Relaxed structures from a DFT study of Ru(cymene)(tmm) adsorbed on Ru(0001) precovered with 7.5 O per nm²

They can include metastable forms and reference structures, such as a clean host or a free molecule. Learned potentials proposed many of the starting structures, and made any amorphous part.

A slab (C14H20O12Ru101), relaxed in rev-vdW-DF2 with the first 50 atoms held:
147
Lattice="13.5531 0 0 -6.7765 11.7373 0 0 0 27.5" pbc="T T F"
Ru 0 1.565 6
Ru 2.711 1.565 6
Ru 5.421 1.565 6
Ru 8.132 1.565 6
Ru 10.842 1.565 6
Ru -1.355 3.912 6
Ru 1.355 3.912 6
Ru 4.066 3.912 6
Ru 6.777 3.912 6
Ru 9.487 3.912 6
Ru -2.711 6.26 6
Ru 0 6.26 6
Ru 2.711 6.26 6
Ru 5.421 6.26 6
Ru 8.132 6.26 6
Ru -4.066 8.607 6
Ru -1.355 8.607 6
Ru 1.355 8.607 6
Ru 4.066 8.607 6
Ru 6.776 8.607 6
Ru -5.421 10.955 6
Ru -2.711 10.955 6
Ru 0 10.955 6
Ru 2.711 10.955 6
Ru 5.421 10.955 6
Ru 1.355 0.782 8.138
Ru 4.066 0.782 8.138
Ru 6.777 0.782 8.138
Ru 9.487 0.782 8.138
Ru 12.198 0.782 8.138
Ru 0 3.13 8.138
Ru 2.711 3.13 8.138
Ru 5.421 3.13 8.138
Ru 8.132 3.13 8.138
Ru 10.843 3.13 8.138
Ru -1.355 5.477 8.138
Ru 1.355 5.477 8.138
Ru 4.066 5.477 8.138
Ru 6.777 5.477 8.138
Ru 9.487 5.477 8.138
Ru -2.711 7.825 8.138
Ru 0 7.825 8.138
Ru 2.711 7.825 8.138
Ru 5.421 7.825 8.138
Ru 8.132 7.825 8.138
Ru -4.066 10.172 8.138
Ru -1.355 10.172 8.138
Ru 1.355 10.172 8.138
Ru 4.066 10.172 8.138
Ru 6.777 10.172 8.138
Ru 5.43 1.571 10.248
Ru 6.779 8.611 10.247
Ru 0.012 1.571 10.261
Ru 2.695 1.552 10.293
Ru 8.137 1.552 10.3
Ru 10.838 1.565 10.285
Ru -1.341 3.914 10.259
Ru 1.342 3.901 10.296
Ru 4.079 3.921 10.254
Ru 6.771 3.897 10.275
Ru 9.493 3.91 10.279
Ru -2.703 6.256 10.269
Ru -0.017 6.25 10.298
Ru 2.724 6.263 10.257
Ru 5.41 6.255 10.283
Ru 8.133 6.27 10.29
Ru -4.06 8.606 10.268
Ru -1.369 8.595 10.287
Ru 1.364 8.619 10.276
Ru 4.06 8.6 10.288
Ru -2.721 10.94 10.293
Ru 5.432 10.941 10.299
Ru -5.415 10.956 10.265
Ru 0.021 10.954 10.275
Ru 2.703 10.951 10.252
Ru 4.024 0.754 12.367
Ru 6.762 0.79 12.413
Ru 9.54 0.844 12.397
Ru 12.188 0.757 12.368
Ru 2.663 3.101 12.37
Ru 5.424 3.126 12.392
Ru 8.181 3.133 12.37
Ru 10.773 3.074 12.388
Ru 1.309 5.449 12.381
Ru 4.077 5.504 12.427
Ru 6.812 5.46 12.361
Ru 9.451 5.47 12.362
Ru -2.665 7.849 12.45
Ru -0.044 7.799 12.376
Ru 2.742 7.796 12.443
Ru 5.401 7.825 12.362
Ru 8.091 7.802 12.434
Ru -1.391 10.146 12.373
Ru 4.092 10.19 12.372
Ru 1.406 0.799 12.45
Ru 0.046 3.154 12.458
Ru -1.305 5.493 12.458
Ru 6.705 10.146 12.464
Ru -4.006 10.199 12.459
Ru 1.36 10.179 12.487
O -0.044 1.531 13.634
O 5.368 1.551 13.64
O -1.434 3.86 13.619
O 4.034 3.898 13.621
O -2.765 6.22 13.629
O 1.31 8.526 13.636
O 2.663 6.206 13.665
O 6.663 8.53 13.704
O -4.043 8.598 13.656
O -0.09 10.947 13.652
O -5.415 10.961 13.651
O 2.845 11.047 13.66
H 7.332 2.84 14.241
H 6.084 4.93 14.478
C 7.06 5.505 14.565
C 8.121 3.297 14.886
H 6.969 6.528 14.936
C 8.163 4.715 15.113
H 8.878 2.636 15.307
H 4.595 2.089 15.805
H 3.575 6.6 16.005
H 6.54 0.558 16.07
H 3.768 4.393 16.087
H 5.237 7.229 16.12
Ru 6.714 4.123 16.42
C 8.7 5.151 16.357
C 4.995 2.702 16.614
H 8.669 6.216 16.591
C 4.299 7.09 16.674
C 4.528 4.025 16.78
H 9.504 4.574 16.817
H 3.898 8.087 16.907
C 6.667 0.858 17.121
H 7.734 0.804 17.377
C 6.11 2.228 17.371
H 6.132 0.121 17.743
C 5.082 4.913 17.761
C 4.52 6.303 17.971
H 2.448 5.651 18.183
C 6.685 3.103 18.343
C 6.165 4.424 18.534
H 5.253 6.854 18.588
C 3.21 6.187 18.769
H 7.56 2.777 18.906
H 2.814 7.187 18.998
H 6.657 5.095 19.24
H 3.357 5.646 19.716

A slab (C14H20O12Ru101), relaxed in rev-vdW-DF2 with the first 50 atoms held:
147
Lattice="13.5531 0 0 -6.7765 11.7373 0 0 0 27.5" pbc="T T F"
Ru 0 1.565 6
Ru 2.711 1.565 6
Ru 5.421 1.565 6
Ru 8.132 1.565 6
Ru 10.842 1.565 6
Ru -1.355 3.912 6
Ru 1.355 3.912 6
Ru 4.066 3.912 6
Ru 6.777 3.912 6
Ru 9.487 3.912 6
Ru -2.711 6.26 6
Ru 0 6.26 6
Ru 2.711 6.26 6
Ru 5.421 6.26 6
Ru 8.132 6.26 6
Ru -4.066 8.607 6
Ru -1.355 8.607 6
Ru 1.355 8.607 6
Ru 4.066 8.607 6
Ru 6.776 8.607 6
Ru -5.421 10.955 6
Ru -2.711 10.955 6
Ru 0 10.955 6
Ru 2.711 10.955 6
Ru 5.421 10.955 6
Ru 1.355 0.782 8.138
Ru 4.066 0.782 8.138
Ru 6.777 0.782 8.138
Ru 9.487 0.782 8.138
Ru 12.198 0.782 8.138
Ru 0 3.13 8.138
Ru 2.711 3.13 8.138
Ru 5.421 3.13 8.138
Ru 8.132 3.13 8.138
Ru 10.843 3.13 8.138
Ru -1.355 5.477 8.138
Ru 1.355 5.477 8.138
Ru 4.066 5.477 8.138
Ru 6.777 5.477 8.138
Ru 9.487 5.477 8.138
Ru -2.711 7.825 8.138
Ru 0 7.825 8.138
Ru 2.711 7.825 8.138
Ru 5.421 7.825 8.138
Ru 8.132 7.825 8.138
Ru -4.066 10.172 8.138
Ru -1.355 10.172 8.138
Ru 1.355 10.172 8.138
Ru 4.066 10.172 8.138
Ru 6.777 10.172 8.138
Ru 6.771 8.602 10.248
Ru 0.016 1.581 10.292
Ru 2.728 1.568 10.252
Ru 5.409 1.554 10.302
Ru 8.149 1.571 10.263
Ru 10.83 1.552 10.277
Ru -1.35 3.905 10.254
Ru 1.364 3.901 10.258
Ru 4.05 3.904 10.302
Ru 6.79 3.912 10.259
Ru 9.476 3.902 10.298
Ru -0.008 6.25 10.317
Ru -2.709 6.265 10.253
Ru 2.701 6.257 10.28
Ru 5.424 6.269 10.277
Ru 8.122 6.255 10.283
Ru -4.048 8.593 10.299
Ru -1.355 8.617 10.253
Ru 1.352 8.592 10.286
Ru 4.087 8.61 10.276
Ru -0.012 10.944 10.302
Ru 5.423 10.935 10.289
Ru -5.428 10.955 10.287
Ru -2.697 10.962 10.259
Ru 2.72 10.962 10.261
Ru 12.241 0.754 12.338
Ru 1.278 0.744 12.392
Ru 6.727 0.752 12.385
Ru 9.513 0.811 12.439
Ru -0.039 3.123 12.413
Ru 2.76 3.137 12.444
Ru 5.368 3.102 12.387
Ru 10.817 3.08 12.371
Ru -1.391 5.451 12.444
Ru 4.037 5.457 12.37
Ru 6.81 5.452 12.438
Ru 9.431 5.487 12.377
Ru 1.365 5.563 12.401
Ru -2.75 7.787 12.427
Ru 0.087 7.782 12.398
Ru 2.628 7.773 12.4
Ru 8.168 7.843 12.365
Ru -4.075 10.146 12.372
Ru -1.306 10.207 12.447
Ru 1.318 10.152 12.368
Ru 4.065 10.184 12.424
Ru 6.824 10.256 12.401
Ru 4.106 0.803 12.471
Ru 8.171 3.151 12.454
Ru 5.429 7.828 12.475
O 2.613 1.516 13.636
O 8.079 1.538 13.632
O 6.727 3.858 13.645
O 1.374 4.004 13.606
O 5.382 6.181 13.638
O -1.263 8.561 13.599
O 3.963 8.585 13.627
O 6.918 8.703 13.632
O 2.665 10.947 13.629
O -1.435 3.814 13.671
O -2.814 6.223 13.674
O -2.767 10.904 13.65
H 12.135 0.852 14.361
H 7.789 6.434 15.257
C 12.229 0.795 15.502
H 9.242 7.415 15.582
H -0.698 1.657 15.771
H 11.2 0.932 15.86
C 6.036 11.229 15.887
H 1.32 0.199 16
C 8.503 6.739 16.038
H 4.12 10.203 16.02
C 5.201 10.097 16.132
C -6.114 11.072 16.113
H 9.035 5.838 16.378
C 5.744 8.836 16.491
C -5.567 9.827 16.505
H 5.071 7.996 16.656
C 7.136 8.703 16.74
H -4.495 9.743 16.692
H 6.07 6.025 17.07
C 7.759 7.401 17.207
C 6.763 6.421 17.828
H 8.505 7.674 17.975
Ru 6.384 10.441 17.969
H 7.303 5.563 18.253
H 6.175 6.888 18.631
H -0.245 1.218 19.205
H 11.079 0.049 19.301
C 0.223 0.249 19.388
C 4.848 10.856 19.474
H 1.293 0.273 19.599
H 4.237 9.995 19.751
C 6.207 10.92 19.94
C 6.88 9.649 19.95
H 6.316 8.757 20.226
H 7.951 9.62 20.159

A slab (C14H20O12Ru101), relaxed in rev-vdW-DF2 with the first 50 atoms held:
147
Lattice="13.5531 0 0 -6.7765 11.7373 0 0 0 27.5" pbc="T T F"
Ru 0 1.565 6
Ru 2.711 1.565 6
Ru 5.421 1.565 6
Ru 8.132 1.565 6
Ru 10.842 1.565 6
Ru -1.355 3.912 6
Ru 1.355 3.912 6
Ru 4.066 3.912 6
Ru 6.777 3.912 6
Ru 9.487 3.912 6
Ru -2.711 6.26 6
Ru 0 6.26 6
Ru 2.711 6.26 6
Ru 5.421 6.26 6
Ru 8.132 6.26 6
Ru -4.066 8.607 6
Ru -1.355 8.607 6
Ru 1.355 8.607 6
Ru 4.066 8.607 6
Ru 6.776 8.607 6
Ru -5.421 10.955 6
Ru -2.711 10.955 6
Ru 0 10.955 6
Ru 2.711 10.955 6
Ru 5.421 10.955 6
Ru 1.355 0.782 8.138
Ru 4.066 0.782 8.138
Ru 6.777 0.782 8.138
Ru 9.487 0.782 8.138
Ru 12.198 0.782 8.138
Ru 0 3.13 8.138
Ru 2.711 3.13 8.138
Ru 5.421 3.13 8.138
Ru 8.132 3.13 8.138
Ru 10.843 3.13 8.138
Ru -1.355 5.477 8.138
Ru 1.355 5.477 8.138
Ru 4.066 5.477 8.138
Ru 6.777 5.477 8.138
Ru 9.487 5.477 8.138
Ru -2.711 7.825 8.138
Ru 0 7.825 8.138
Ru 2.711 7.825 8.138
Ru 5.421 7.825 8.138
Ru 8.132 7.825 8.138
Ru -4.066 10.172 8.138
Ru -1.355 10.172 8.138
Ru 1.355 10.172 8.138
Ru 4.066 10.172 8.138
Ru 6.777 10.172 8.138
Ru 0.004 1.569 10.26
Ru 2.694 1.551 10.293
Ru 5.434 1.567 10.255
Ru 8.124 1.558 10.282
Ru 10.856 1.562 10.29
Ru -1.347 3.914 10.253
Ru 1.343 3.901 10.295
Ru 4.077 3.918 10.255
Ru 6.771 3.897 10.275
Ru 9.493 3.909 10.278
Ru -0.013 6.25 10.299
Ru 5.408 6.245 10.276
Ru -2.702 6.255 10.265
Ru 2.724 6.266 10.263
Ru 8.135 6.269 10.285
Ru -4.058 8.605 10.26
Ru -1.364 8.598 10.299
Ru 1.368 8.612 10.263
Ru 4.051 8.596 10.29
Ru 6.779 8.616 10.264
Ru -5.426 10.949 10.283
Ru -2.719 10.944 10.293
Ru 2.697 10.949 10.278
Ru 0.011 10.957 10.265
Ru 5.434 10.954 10.272
Ru 9.494 0.812 12.325
Ru 4.021 0.753 12.369
Ru 6.798 0.786 12.418
Ru 12.141 0.763 12.445
Ru 0.041 3.146 12.448
Ru 2.66 3.101 12.368
Ru 5.423 3.124 12.393
Ru 8.183 3.134 12.365
Ru 10.783 3.07 12.386
Ru 1.307 5.446 12.379
Ru 4.079 5.502 12.427
Ru 6.816 5.461 12.363
Ru 9.451 5.463 12.36
Ru -2.667 7.843 12.447
Ru -0.052 7.791 12.386
Ru 5.411 7.784 12.357
Ru 8.083 7.803 12.418
Ru -1.407 10.14 12.379
Ru 1.395 10.176 12.446
Ru 4.009 10.175 12.372
Ru 1.415 0.8 12.457
Ru -1.307 5.494 12.46
Ru 2.747 7.84 12.454
Ru 6.728 10.142 12.546
Ru -4.014 10.205 12.455
O 5.383 1.534 13.629
O -1.432 3.859 13.621
O 4.024 3.895 13.621
O -2.772 6.216 13.629
O 2.656 6.225 13.645
O -4.05 8.593 13.645
O 1.305 8.566 13.639
O -0.041 10.919 13.622
O 0.011 1.578 13.652
O 6.676 8.457 13.717
O 5.232 10.942 13.706
O -5.341 10.994 13.699
H 7.356 2.836 14.24
H 6.067 4.906 14.498
C 7.037 5.495 14.564
C 8.111 3.3 14.919
H 6.935 6.518 14.933
C 8.143 4.719 15.131
H 8.875 2.65 15.345
H 4.576 2.077 15.793
H 3.577 6.589 15.976
H 6.521 0.553 16.072
H 3.737 4.376 16.074
H 5.227 7.237 16.148
Ru 6.681 4.12 16.424
C 8.657 5.17 16.38
C 4.968 2.69 16.606
H 8.61 6.236 16.607
C 4.274 7.082 16.672
C 4.494 4.012 16.771
H 9.46 4.604 16.856
H 3.854 8.073 16.899
C 6.646 0.854 17.122
H 7.712 0.807 17.382
C 6.081 2.221 17.368
H 6.114 0.115 17.745
C 5.035 4.899 17.76
C 4.463 6.286 17.968
H 2.388 5.624 18.119
C 6.647 3.098 18.345
C 6.117 4.415 18.537
H 5.177 6.834 18.608
C 3.132 6.158 18.73
H 7.521 2.776 18.912
H 2.727 7.155 18.957
H 6.6 5.087 19.249
H 3.256 5.609 19.675

A slab (C14H20O12Ru101), relaxed in rev-vdW-DF2 with the first 50 atoms held:
147
Lattice="13.5531 0 0 -6.7765 11.7373 0 0 0 27.5" pbc="T T F"
Ru 0 1.565 6
Ru 2.711 1.565 6
Ru 5.421 1.565 6
Ru 8.132 1.565 6
Ru 10.842 1.565 6
Ru -1.355 3.912 6
Ru 1.355 3.912 6
Ru 4.066 3.912 6
Ru 6.777 3.912 6
Ru 9.487 3.912 6
Ru -2.711 6.26 6
Ru 0 6.26 6
Ru 2.711 6.26 6
Ru 5.421 6.26 6
Ru 8.132 6.26 6
Ru -4.066 8.607 6
Ru -1.355 8.607 6
Ru 1.355 8.607 6
Ru 4.066 8.607 6
Ru 6.776 8.607 6
Ru -5.421 10.955 6
Ru -2.711 10.955 6
Ru 0 10.955 6
Ru 2.711 10.955 6
Ru 5.421 10.955 6
Ru 1.355 0.782 8.138
Ru 4.066 0.782 8.138
Ru 6.777 0.782 8.138
Ru 9.487 0.782 8.138
Ru 12.198 0.782 8.138
Ru 0 3.13 8.138
Ru 2.711 3.13 8.138
Ru 5.421 3.13 8.138
Ru 8.132 3.13 8.138
Ru 10.843 3.13 8.138
Ru -1.355 5.477 8.138
Ru 1.355 5.477 8.138
Ru 4.066 5.477 8.138
Ru 6.777 5.477 8.138
Ru 9.487 5.477 8.138
Ru -2.711 7.825 8.138
Ru 0 7.825 8.138
Ru 2.711 7.825 8.138
Ru 5.421 7.825 8.138
Ru 8.132 7.825 8.138
Ru -4.066 10.172 8.138
Ru -1.355 10.172 8.138
Ru 1.355 10.172 8.138
Ru 4.066 10.172 8.138
Ru 6.777 10.172 8.138
Ru 5.416 1.549 10.276
Ru 0.02 1.561 10.296
Ru 2.707 1.574 10.256
Ru 8.149 1.579 10.275
Ru 10.833 1.566 10.286
Ru -1.356 3.903 10.29
Ru 1.372 3.92 10.251
Ru 4.052 3.895 10.299
Ru 6.79 3.908 10.275
Ru 9.48 3.905 10.25
Ru 2.696 6.25 10.301
Ru 8.126 6.246 10.285
Ru -2.709 6.277 10.296
Ru 0.017 6.26 10.257
Ru 5.434 6.268 10.258
Ru -4.059 8.6 10.252
Ru -1.345 8.596 10.253
Ru 1.347 8.597 10.301
Ru 4.081 8.614 10.263
Ru 6.766 8.599 10.3
Ru -2.722 10.947 10.311
Ru 5.409 10.947 10.282
Ru -5.42 10.959 10.258
Ru -0.007 10.956 10.282
Ru 2.721 10.954 10.265
Ru 12.191 0.838 12.333
Ru 4.15 0.741 12.398
Ru 6.692 0.733 12.399
Ru 1.326 0.753 12.425
Ru 9.506 0.772 12.433
Ru -0.074 3.068 12.401
Ru 5.389 3.11 12.361
Ru 10.939 3.115 12.403
Ru 2.753 3.156 12.443
Ru 4.018 5.443 12.38
Ru -1.377 5.482 12.367
Ru 6.772 5.514 12.437
Ru 9.527 5.487 12.37
Ru -2.766 7.805 12.421
Ru 0.063 7.83 12.44
Ru 2.661 7.793 12.387
Ru 8.115 7.765 12.382
Ru -4.103 10.148 12.441
Ru 1.314 10.144 12.371
Ru 4.11 10.18 12.446
Ru 6.716 10.17 12.381
Ru -1.346 10.262 12.384
Ru 8.144 3.13 12.476
Ru 1.395 5.497 12.472
Ru 5.462 7.843 12.454
O 2.81 1.524 13.61
O 8.064 1.481 13.625
O 1.275 3.844 13.624
O 6.686 3.907 13.63
O 9.653 3.971 13.65
O 5.348 6.237 13.647
O 4.018 8.569 13.632
O -1.343 8.697 13.583
O 2.672 10.906 13.622
O -0.068 6.226 13.661
O -4.146 8.532 13.677
O -5.539 10.923 13.666
H -1.6 10.821 15.098
H 7.392 5.97 15.375
H -2.862 5.518 15.491
H 0.254 9.086 15.664
C -3.112 6.479 15.943
H -1.072 7.203 15.859
H 8.452 4.695 16.012
C 8.038 5.689 16.224
C -2.088 7.445 16.171
C -1.666 11.04 16.176
H 5.822 0.111 16.4
C 9.117 6.715 16.4
H -2.683 11.408 16.375
C 0.106 9.327 16.729
C -2.37 8.707 16.763
C 8.826 7.955 17.039
C -1.327 9.784 16.998
H 0.811 10.13 16.985
H 7.397 5.631 17.115
C -3.696 8.906 17.249
H 0.37 8.439 17.323
H 7.822 8.145 17.418
H -3.927 9.823 17.796
Ru -3.007 6.99 18.138
H -1.404 10.063 18.066
H -1.209 4.9 18.735
H 9.943 4.365 18.924
C -1.426 5.881 19.161
C 9.785 5.35 19.369
H -0.554 6.49 19.41
H 8.793 5.535 19.785
C -2.641 6.062 19.91
C -2.943 7.42 20.281
H -2.126 8.085 20.57
H -3.91 7.636 20.738

A slab (C14H20O12Ru101), relaxed in rev-vdW-DF2 with the first 50 atoms held:
147
Lattice="13.5531 0 0 -6.7765 11.7373 0 0 0 27.5" pbc="T T F"
Ru 0 1.565 6
Ru 2.711 1.565 6
Ru 5.421 1.565 6
Ru 8.132 1.565 6
Ru 10.842 1.565 6
Ru -1.355 3.912 6
Ru 1.355 3.912 6
Ru 4.066 3.912 6
Ru 6.777 3.912 6
Ru 9.487 3.912 6
Ru -2.711 6.26 6
Ru 0 6.26 6
Ru 2.711 6.26 6
Ru 5.421 6.26 6
Ru 8.132 6.26 6
Ru -4.066 8.607 6
Ru -1.355 8.607 6
Ru 1.355 8.607 6
Ru 4.066 8.607 6
Ru 6.776 8.607 6
Ru -5.421 10.955 6
Ru -2.711 10.955 6
Ru 0 10.955 6
Ru 2.711 10.955 6
Ru 5.421 10.955 6
Ru 1.355 0.782 8.138
Ru 4.066 0.782 8.138
Ru 6.777 0.782 8.138
Ru 9.487 0.782 8.138
Ru 12.198 0.782 8.138
Ru 0 3.13 8.138
Ru 2.711 3.13 8.138
Ru 5.421 3.13 8.138
Ru 8.132 3.13 8.138
Ru 10.843 3.13 8.138
Ru -1.355 5.477 8.138
Ru 1.355 5.477 8.138
Ru 4.066 5.477 8.138
Ru 6.777 5.477 8.138
Ru 9.487 5.477 8.138
Ru -2.711 7.825 8.138
Ru 0 7.825 8.138
Ru 2.711 7.825 8.138
Ru 5.421 7.825 8.138
Ru 8.132 7.825 8.138
Ru -4.066 10.172 8.138
Ru -1.355 10.172 8.138
Ru 1.355 10.172 8.138
Ru 4.066 10.172 8.138
Ru 6.777 10.172 8.138
Ru 0.02 1.571 10.317
Ru 2.708 1.57 10.253
Ru 5.421 1.551 10.288
Ru 8.149 1.572 10.257
Ru 10.829 1.561 10.28
Ru -1.351 3.912 10.257
Ru 1.358 3.911 10.26
Ru 4.055 3.902 10.298
Ru 6.786 3.914 10.267
Ru 9.478 3.898 10.281
Ru 8.115 6.249 10.276
Ru -2.693 6.27 10.317
Ru 0.003 6.257 10.26
Ru 2.7 6.252 10.299
Ru 5.437 6.264 10.262
Ru -4.061 8.601 10.256
Ru -1.35 8.597 10.253
Ru 1.346 8.596 10.3
Ru 4.08 8.612 10.262
Ru 6.767 8.598 10.3
Ru -2.721 10.946 10.312
Ru 5.409 10.943 10.276
Ru -5.42 10.96 10.257
Ru -0.004 10.956 10.287
Ru 2.718 10.956 10.269
Ru 12.19 0.778 12.322
Ru 9.481 5.466 12.324
Ru 4.155 0.736 12.403
Ru 6.689 0.728 12.407
Ru 1.32 0.763 12.427
Ru 9.521 0.821 12.439
Ru 5.374 3.104 12.367
Ru 8.181 3.136 12.446
Ru 10.818 3.113 12.366
Ru 2.744 3.167 12.43
Ru 4.017 5.444 12.381
Ru 6.808 5.51 12.45
Ru -2.747 7.801 12.423
Ru 0.054 7.816 12.428
Ru 2.66 7.797 12.384
Ru 8.11 7.77 12.378
Ru -4.102 10.148 12.44
Ru 1.31 10.139 12.374
Ru 4.12 10.174 12.444
Ru 6.72 10.177 12.378
Ru -1.347 10.263 12.393
Ru -0.023 3.079 12.464
Ru -1.409 5.48 12.465
Ru 1.41 5.503 12.476
Ru 5.459 7.844 12.456
O 2.796 1.527 13.599
O 8.069 1.523 13.623
O 6.729 3.879 13.608
O 5.358 6.222 13.634
O 4.005 8.566 13.638
O -1.343 8.692 13.59
O 2.674 10.935 13.596
O -1.468 3.846 13.671
O 1.378 3.893 13.68
O 0.001 6.275 13.684
O -4.139 8.52 13.671
O -5.529 10.929 13.669
H 0.824 9.308 14.898
H 4.237 3.205 15.235
H 3.319 0.085 15.861
H -2.091 9.753 15.892
C 4.404 0.16 15.952
C 0.689 9.494 15.992
C -1.582 10.712 15.978
C 5.011 1.43 16.149
H -0.954 8.028 16.067
H 2.681 10.42 16.071
C -0.155 10.751 16.07
C 4.194 2.686 16.208
C 7.201 0.301 16.282
C 6.426 1.49 16.286
H 8.274 0.388 16.439
H 3.138 2.474 16.423
H 6.914 2.454 16.438
H 0.644 7.373 16.427
H 2.64 8.703 16.481
C -0.002 8.252 16.566
C 2.091 9.65 16.586
H 4.587 3.377 16.966
H -0.189 8.38 17.644
H 2.036 9.9 17.658
Ru 5.637 0.069 17.848
H 3.634 1.278 19.399
H -3.175 10.552 19.35
C -2.084 10.566 19.384
C 4.723 1.237 19.457
H -1.604 9.595 19.521
C 6.787 0.025 19.707
H 5.229 2.184 19.653
C 5.356 0.012 19.863
H 7.332 0.943 19.931
H 0.569 10.834 19.854
